Relaxed structures from a DFT study of interstitial H near the interface of Si3N4 on the polar faces of Al0.25Ga0.75N

They can include metastable forms and reference structures, such as a clean host or a free molecule. Learned potentials proposed many of the starting structures, and made any amorphous part.

A periodic cell (Al20Ga55H22N146Si50, net moment 1 μB), relaxed in HSE06:
293
Lattice="11.4786 0 0 -0.4415 11.4701 0 -0.3003 -0.2072 23.7841" pbc="T T T"
H 7.218 10.336 0.061
N 10.194 1.191 0.492
N 0.02 6.615 0.532
N 9.152 4.398 0.685
N 6.055 5.015 0.728
N 6.99 1.97 0.799
N 3.836 2.69 0.834
N 10.553 9.672 0.831
N 4.295 11.099 0.831
N 0.729 3.51 0.864
N 8.286 7.365 0.918
N 5.226 8.034 0.931
N 2.114 8.891 0.861
N 1.628 0.404 0.979
N 3.082 5.79 0.956
N 7.455 10.419 1.038
Ga 8.739 2.489 1.253
Ga 10.122 7.848 1.328
Al 9.24 10.959 1.323
Al 0.394 1.664 1.374
Ga 5.687 3.183 1.394
Ga 10.932 4.868 1.401
Ga 7.805 5.569 1.421
Al 4.743 6.26 1.446
Ga 1.772 7.04 1.366
Al 0.827 10.176 1.434
Ga 6.532 0.279 1.463
Ga 3.345 0.886 1.479
Ga 2.567 4.079 1.453
Ga 3.888 9.324 1.515
Ga 6.973 8.623 1.552
N 9.219 10.93 3.24
N 0.347 1.745 3.285
N 8.783 2.507 3.258
N 10.95 4.84 3.311
N 7.809 5.539 3.35
N 10.092 7.833 3.29
N 0.85 10.067 3.339
N 6.52 0.205 3.398
N 3.481 0.951 3.409
N 5.654 3.315 3.351
N 2.567 4.043 3.399
N 4.815 6.32 3.368
N 1.722 7.103 3.366
N 3.889 9.316 3.436
N 6.938 8.607 3.46
Ga 1.672 0.436 3.928
Ga 10.086 1.233 3.948
Ga 6.992 2.013 3.94
Ga 9.188 4.282 3.945
Al 3.03 5.82 3.91
Ga 10.534 9.637 3.931
Ga 3.897 2.753 3.993
Ga 0.792 3.513 3.961
Al 6.078 5.05 3.968
Ga -0.045 6.601 3.987
Ga 8.32 7.331 3.968
Al 5.207 8.07 4.015
Al 2.128 8.844 3.998
Ga 7.448 10.427 3.975
Ga 4.337 11.137 4.047
N 2.991 5.834 5.838
N 1.686 0.453 5.896
N 10.088 1.22 5.899
N 6.983 1.956 5.907
N 3.891 2.746 5.931
N 0.766 3.536 5.914
N 9.242 4.293 5.894
N 6.102 5.035 5.851
N -0.041 6.551 5.936
N 8.329 7.351 5.903
N 5.188 8.122 5.893
N 2.157 8.845 5.896
N 10.525 9.644 5.88
N 7.419 10.451 5.923
N 4.364 11.125 5.991
Al 6.545 0.208 6.532
Ga 8.757 2.495 6.516
Ga 5.664 3.255 6.533
Ga 2.56 4.043 6.512
Al 10.973 4.793 6.513
Ga 7.868 5.552 6.491
Ga 4.768 6.311 6.499
Al 1.713 7.085 6.477
Ga 10.103 7.867 6.526
Ga 6.976 8.639 6.495
Al 3.889 9.36 6.516
Ga 0.822 10.138 6.542
Ga 9.204 10.909 6.548
Ga 3.447 0.958 6.561
Ga 0.377 1.73 6.554
N 6.539 0.214 8.435
N 10.981 4.778 8.406
N 7.825 5.549 8.425
N 1.717 7.087 8.363
N 6.953 8.626 8.436
N 3.921 9.33 8.403
N 3.421 0.994 8.519
N 0.413 1.691 8.521
N 8.756 2.497 8.457
N 5.631 3.28 8.489
N 2.603 3.997 8.469
N 4.827 6.308 8.454
N 10.097 7.906 8.464
N 0.839 10.183 8.508
N 9.208 10.907 8.499
Ga 9.192 4.307 9.03
Al 6.108 5.031 9.04
Ga -0.053 6.592 9
Ga 8.309 7.353 9.014
Al 5.229 8.088 8.992
Ga 10.086 1.228 9.106
Ga 6.981 1.994 9.092
Al 3.894 2.751 9.089
Ga 0.833 3.507 9.117
Ga 3.02 5.808 9.056
Ga 2.149 8.851 9.081
Ga 7.423 10.406 9.09
Ga 4.314 11.137 9.059
Al 1.715 0.443 9.156
Ga 10.558 9.684 9.188
N 6.131 5.006 10.932
N -0.042 6.627 10.916
N 8.338 7.374 10.922
N 5.231 8.093 10.864
N 10.07 1.284 11.049
N 3.903 2.762 10.985
N 9.186 4.312 10.954
N 2.965 5.838 10.993
N 2.182 8.797 11.041
N 4.278 11.06 11.002
N 1.688 0.437 11.071
N 7.042 1.985 11.066
N 0.807 3.483 11.113
N 7.426 10.417 11.059
N 10.563 9.743 11.21
Ga 10.961 4.858 11.521
Ga 4.785 6.3 11.504
Al 3.941 9.267 11.532
Ga 6.464 0.179 11.619
Al 0.358 1.688 11.636
Al 8.796 2.574 11.575
Ga 5.668 3.236 11.597
Ga 7.857 5.622 11.601
Al 1.649 7.055 11.6
Ga 10.091 7.89 11.602
Ga 6.986 8.594 11.561
Ga 3.467 0.965 11.703
Ga 2.592 4.056 11.729
Ga 9.138 11.016 11.748
Ga 0.96 10.104 11.863
H 0.265 1.438 13.214
H 3.635 1.129 13.276
N 9.01 2.934 13.375
N 5.009 6.168 13.388
N 4.105 8.739 13.431
N 6.111 0.119 13.471
N 10.802 5.194 13.454
N 8.08 5.761 13.53
N 1.362 7.125 13.451
N 9.977 7.806 13.493
N 6.993 8.3 13.45
N 2.923 4.286 13.599
N 5.582 3.204 13.731
N 9.036 0.006 13.834
H 4.237 9.678 13.834
N 1.65 9.781 13.794
H 6.543 3.509 13.92
H -0.011 4.522 13.86
Si 9.174 4.557 13.935
Si 8.385 7.425 14.035
Si 5.486 7.672 14.04
Si 4.518 4.713 14.107
Si -0.222 6.84 14.101
Si 2.454 8.256 14.142
H 0.46 2.562 14.264
H 9.326 10.958 14.363
Si 5.686 1.469 14.501
Si 6.97 11.262 14.529
Si 8.917 1.732 14.574
N 0.569 3.311 14.956
Si 2.15 3.91 15.076
N 7.33 1.474 15.18
Si 1.032 10.474 15.166
N 1.644 0.697 15.44
N 10.786 10.569 15.532
N 9.237 4.247 15.594
N 3.058 7.631 15.633
N 8.448 7.919 15.742
N 4.711 0.656 15.832
N 10.173 1.764 15.79
N 3.39 2.895 15.751
N 4.569 5.085 15.791
N 5.691 7.817 15.753
N -0.415 6.803 15.854
N 6.615 10.323 15.888
Si 10.67 3.401 16.012
Si -0.015 0.712 16.137
Si 3.065 1.315 16.16
H 9.077 5.02 16.227
N 1.824 5.213 16.189
Si 7.031 8.691 16.339
Si 3.246 6.081 16.351
H 6.517 2.557 16.694
Si 4.331 8.09 16.732
N 1.348 9.661 16.715
Si 4.453 3.727 16.828
Si 9.797 7.604 16.755
Si 5.233 10.985 16.798
Si 0.431 5.751 17.011
Si -0.267 10.077 17.146
N 4.149 9.685 17.265
N 5.822 2.836 17.392
N 11.072 4.196 17.45
H 6.833 6.082 17.649
N 2.448 1.592 17.73
N 3.92 6.755 17.815
N 10.262 8.916 17.822
N -0.03 0.223 17.873
N 9.426 6.427 17.933
N 6.965 8.873 18.05
Si 2.539 9.766 17.96
H 1.723 0.956 18.052
N 6.553 0.241 18.213
H 8.997 2.083 18.174
N 3.558 4.174 18.23
N 0.599 6.758 18.437
H 2.419 11.112 18.417
Si 7.942 6.028 18.621
Si 5.98 1.797 18.763
Si 2.804 2.785 18.828
N 9.714 2.187 18.89
Si 10.058 3.89 18.878
Si 7.247 10.435 18.854
N 8.38 4.461 19.172
Si 4.021 5.646 19.202
Si 10.584 6.504 19.243
Si 10.406 0.667 19.255
N 8.931 10.727 19.328
N 2.074 8.855 19.401
Si 10.053 9.31 19.511
Si 6.397 8.125 19.62
N 4.236 2.005 19.663
Si 1.624 7.227 19.799
N 10.96 4.925 19.915
N 1.553 3.004 19.978
N 5.43 4.761 19.971
N 4.181 10.72 20.003
N 2.485 5.755 20.099
N 7.471 6.85 20.072
N 6.6 2.503 20.206
N 4.843 7.831 20.179
N 9.875 7.763 20.178
Si 7.138 4.156 20.286
N 6.664 9.73 20.265
N 2.167 0.304 20.479
Si 1.143 4.63 20.492
N -0.108 9.904 20.542
Si 3.847 0.583 20.62
Si 5.037 3.213 20.635
Si 1.652 10.033 20.625
Si 4.629 9.343 20.922
N 10.986 0.976 20.987
Si 1.157 1.57 20.976
H -0.479 10.719 21.035
Si 8.664 7.339 21.315
H 0.121 8.154 21.336
N 0.673 7.299 21.392
N 2.998 9.732 21.832
Si 7.23 10.01 21.841
N 7.32 4.361 22.035
N 8.362 0.207 22.092
N 4.495 3.537 22.214
N 0.755 4.784 22.2
N 9.534 5.987 22.198
N 8.18 8.662 22.239
N 4.146 0.907 22.283
H 5.324 6.092 22.311
H 7.573 0.758 22.447
Si 9.788 1.23 22.394
N 10.078 3.009 22.406
N 5.488 9.972 22.402
N 1.652 2.237 22.484
Si -0.187 6.199 22.493
Si 8.936 4.388 22.699
Si 5.709 4.745 22.754
Si 3.412 2.336 22.911
Si 0.347 3.318 22.928
Si 4.044 10.788 22.882
H 1.907 8.698 23.626
H 10.209 9.445 23.593
H 7.938 7.366 23.694
H 4.964 7.908 23.698

A periodic cell (Al20Ga55H21N146Si50), relaxed in r2SCAN:
292
Lattice="11.4786 0 0 -0.4415 11.4701 0 -0.3003 -0.2072 23.7841" pbc="T T T"
H 7.234 10.308 0.044
N 10.194 1.184 0.484
N 0.038 6.604 0.524
N 9.167 4.391 0.689
N 6.061 4.996 0.744
N 6.991 1.962 0.777
N 3.844 2.672 0.804
N 0.745 3.498 0.841
N 10.553 9.663 0.82
N 4.284 11.083 0.803
N 3.094 5.781 0.933
N 8.289 7.351 0.917
N 5.231 8.027 0.921
N 2.116 8.881 0.85
N 1.626 0.398 0.961
N 7.453 10.41 1.024
Ga 8.74 2.479 1.247
Ga 10.13 7.836 1.318
Al 9.24 10.951 1.311
Ga 6.518 0.267 1.43
Al 0.396 1.66 1.362
Ga 5.684 3.162 1.394
Ga 2.582 4.067 1.433
Ga 10.951 4.856 1.397
Ga 7.815 5.555 1.429
Al 4.751 6.254 1.441
Ga 1.787 7.033 1.357
Al 0.832 10.166 1.416
Ga 3.345 0.875 1.461
Ga 6.975 8.615 1.548
Ga 3.887 9.318 1.507
N 9.219 10.927 3.232
N 0.349 1.744 3.276
N 8.782 2.503 3.254
N 10.959 4.834 3.308
N 10.096 7.829 3.283
N 0.851 10.064 3.329
N 6.518 0.2 3.378
N 3.48 0.947 3.398
N 5.654 3.309 3.35
N 2.573 4.04 3.388
N 7.812 5.534 3.356
N 4.816 6.317 3.365
N 1.73 7.099 3.363
N 3.89 9.312 3.432
N 6.94 8.602 3.456
Ga 1.672 0.432 3.924
Ga 10.089 1.23 3.943
Ga 6.99 2.005 3.934
Ga 9.194 4.278 3.943
Al 3.034 5.816 3.913
Ga 10.537 9.636 3.926
Ga 3.895 2.745 3.99
Ga 0.8 3.508 3.96
Al 6.078 5.046 3.968
Ga -0.038 6.6 3.983
Ga 8.325 7.33 3.967
Al 5.208 8.067 4.013
Al 2.128 8.843 3.994
Ga 7.447 10.425 3.967
Ga 4.336 11.135 4.039
N 2.991 5.838 5.843
N 1.685 0.455 5.896
N 10.089 1.224 5.896
N 6.981 1.955 5.904
N 3.889 2.747 5.931
N 0.769 3.54 5.917
N 9.245 4.297 5.895
N 6.099 5.038 5.854
N -0.038 6.554 5.936
N 8.33 7.355 5.906
N 5.184 8.124 5.894
N 2.156 8.847 5.897
N 10.528 9.646 5.88
N 7.415 10.453 5.921
N 4.362 11.126 5.99
Al 6.541 0.21 6.532
Ga 8.755 2.498 6.512
Ga 5.663 3.256 6.533
Ga 2.562 4.048 6.52
Al 10.976 4.799 6.516
Ga 7.867 5.555 6.491
Ga 4.767 6.315 6.513
Al 1.714 7.091 6.486
Ga 10.106 7.869 6.528
Ga 6.972 8.639 6.499
Al 3.885 9.362 6.522
Ga 0.823 10.14 6.549
Ga 9.204 10.912 6.542
Ga 3.446 0.96 6.564
Ga 0.378 1.734 6.557
N 6.531 0.219 8.436
N 10.985 4.794 8.414
N 7.821 5.558 8.427
N 1.719 7.1 8.376
N 6.942 8.63 8.444
N 3.915 9.334 8.412
N 3.416 1.004 8.528
N 0.412 1.702 8.529
N 8.752 2.506 8.455
N 5.626 3.287 8.492
N 2.604 4.009 8.481
N 4.822 6.32 8.473
N 10.1 7.913 8.471
N 0.84 10.194 8.524
N 9.207 10.917 8.494
Ga 9.193 4.318 9.026
Al 6.104 5.038 9.044
Ga -0.045 6.607 9.024
Ga 8.309 7.364 9.013
Al 5.218 8.099 9.022
Ga 10.082 1.238 9.108
Ga 6.975 2.001 9.092
Al 3.892 2.76 9.099
Ga 0.833 3.52 9.127
Ga 3.014 5.819 9.079
Ga 2.148 8.86 9.111
Ga 7.423 10.412 9.082
Ga 4.305 11.138 9.068
Al 1.712 0.456 9.171
Ga 10.554 9.695 9.19
N 6.126 5.015 10.937
N -0.023 6.654 10.948
N 8.338 7.392 10.924
N 5.21 8.109 10.908
N 3.896 2.775 10.999
N 9.186 4.328 10.95
N 2.959 5.854 11.023
N 7.427 10.424 11.045
N 4.261 11.061 11.012
N 1.684 0.462 11.1
N 10.062 1.305 11.053
N 7.034 1.991 11.066
N 0.808 3.504 11.126
N 2.176 8.815 11.08
N 10.555 9.763 11.211
Ga 10.959 4.879 11.523
Ga 4.78 6.297 11.527
Ga 6.463 0.177 11.597
Al 8.783 2.593 11.574
Ga 5.664 3.245 11.62
Ga 7.853 5.636 11.589
Ga 10.091 7.91 11.607
Ga 6.983 8.611 11.563
Al 3.923 9.28 11.608
Ga 3.473 0.98 11.71
Al 0.345 1.716 11.652
Al 1.665 7.08 11.673
Ga 2.592 4.071 11.761
Ga 9.128 11.034 11.755
Ga 0.941 10.123 11.874
H 0.216 1.523 13.23
H 3.736 1.145 13.289
N 6.097 0.026 13.435
N 8.951 2.967 13.378
N 5.009 6.159 13.416
N 10.786 5.221 13.45
N 8.067 5.797 13.509
N 1.39 7.157 13.544
N 9.986 7.838 13.504
N 6.984 8.326 13.456
N 2.93 4.319 13.632
N 4.053 8.716 13.56
N 5.568 3.183 13.72
N 9.021 0.009 13.81
N 1.576 9.83 13.824
H 6.539 3.447 13.928
H -0.023 4.553 13.864
Si 9.143 4.588 13.934
Si 8.389 7.447 14.027
Si 5.492 7.657 14.038
H 4.242 9.653 13.955
Si -0.218 6.859 14.116
Si 4.529 4.72 14.159
H 0.445 2.665 14.274
Si 2.38 8.34 14.326
Si 5.614 1.376 14.439
H 9.323 10.984 14.356
Si 8.854 1.737 14.548
Si 6.956 11.207 14.508
N 0.554 3.399 14.988
N 7.272 1.424 15.134
Si 2.168 3.928 15.103
Si 0.902 10.601 15.12
N 1.533 0.811 15.352
N 10.677 10.656 15.538
N 9.203 4.332 15.602
N 3.384 2.772 15.669
N 5.696 7.695 15.746
N 8.457 7.9 15.739
N 4.677 0.533 15.789
N 10.1 1.846 15.762
N 4.66 4.938 15.874
N -0.383 6.812 15.866
N 6.594 10.25 15.855
Si 10.621 3.467 16.015
N 2.788 8.006 16.015
Si -0.092 0.818 16.127
Si 3.03 1.207 16.099
H 9.055 5.128 16.209
N 1.934 5.241 16.268
Si 7.023 8.641 16.328
H 6.622 2.298 16.68
Si 4.593 3.441 16.712
Si 4.365 7.936 16.733
Si 9.817 7.619 16.756
N 1.285 10.018 16.764
Si 5.225 10.904 16.82
Si 3.43 5.424 17.048
Si 0.486 5.762 17.007
Si -0.362 10.216 17.165
N 4.215 9.583 17.317
N 5.936 2.657 17.36
N 11.076 4.212 17.459
Si 2.505 9.161 17.484
N 2.59 1.343 17.737
H 6.857 6.063 17.652
N 10.297 8.941 17.808
N -0.129 0.34 17.856
N 9.441 6.457 17.944
N 3.591 3.994 18.021
N 4.073 6.703 17.961
N 7.004 8.835 18.038
H 2.003 0.625 18.138
N 6.681 0.217 18.15
H 8.853 2.15 18.35
N 0.618 6.747 18.439
Si 7.962 6.037 18.625
Si 2.829 2.676 18.741
Si 6.01 1.701 18.798
Si 7.288 10.426 18.832
Si 10.082 3.902 18.905
N 9.661 2.223 18.965
N 8.414 4.496 19.212
N 2.119 8.81 19.224
Si 10.371 0.7 19.272
Si 10.599 6.505 19.254
N 8.958 10.715 19.345
Si 10.097 9.314 19.51
N 4.251 2.045 19.64
Si 6.479 8.151 19.609
Si 4.285 6.227 19.676
Si 1.614 7.242 19.795
N 4.211 10.773 19.835
N 1.594 3.003 19.906
N 11.017 4.935 19.922
N 5.444 4.867 20.017
N 2.585 5.829 20.12
N 7.489 6.859 20.085
N 6.582 2.554 20.185
N 4.888 7.814 20.206
N 9.892 7.773 20.183
N 6.688 9.719 20.242
Si 7.165 4.171 20.312
N 2.195 0.311 20.364
N -0.015 9.89 20.448
Si 3.895 0.557 20.525
Si 1.227 4.628 20.48
Si 1.767 10.033 20.486
Si 5.007 3.288 20.58
Si 4.539 9.458 20.84
Si 1.184 1.552 20.926
N 11.005 0.963 20.976
H -0.366 10.697 20.973
Si 8.689 7.352 21.332
N 0.696 7.311 21.388
H 0.185 8.196 21.368
N 2.95 9.629 21.826
Si 7.202 10.014 21.832
N 8.352 0.219 22.066
N 7.335 4.367 22.057
N 4.122 0.867 22.231
N 4.496 3.541 22.19
N 0.805 4.782 22.185
N 9.56 5.988 22.194
N 8.174 8.673 22.243
N 5.452 9.971 22.342
H 7.57 0.771 22.442
Si 9.794 1.228 22.379
N 1.666 2.226 22.435
N 10.094 3.013 22.388
H 5.342 6.084 22.371
Si -0.152 6.195 22.484
Si 8.956 4.389 22.705
Si 5.718 4.719 22.777
Si 3.978 10.739 22.843
Si 3.429 2.304 22.872
Si 0.374 3.31 22.901
H 1.936 8.702 23.611
H 10.208 9.435 23.58
H 7.93 7.346 23.691
H 4.962 7.917 23.687
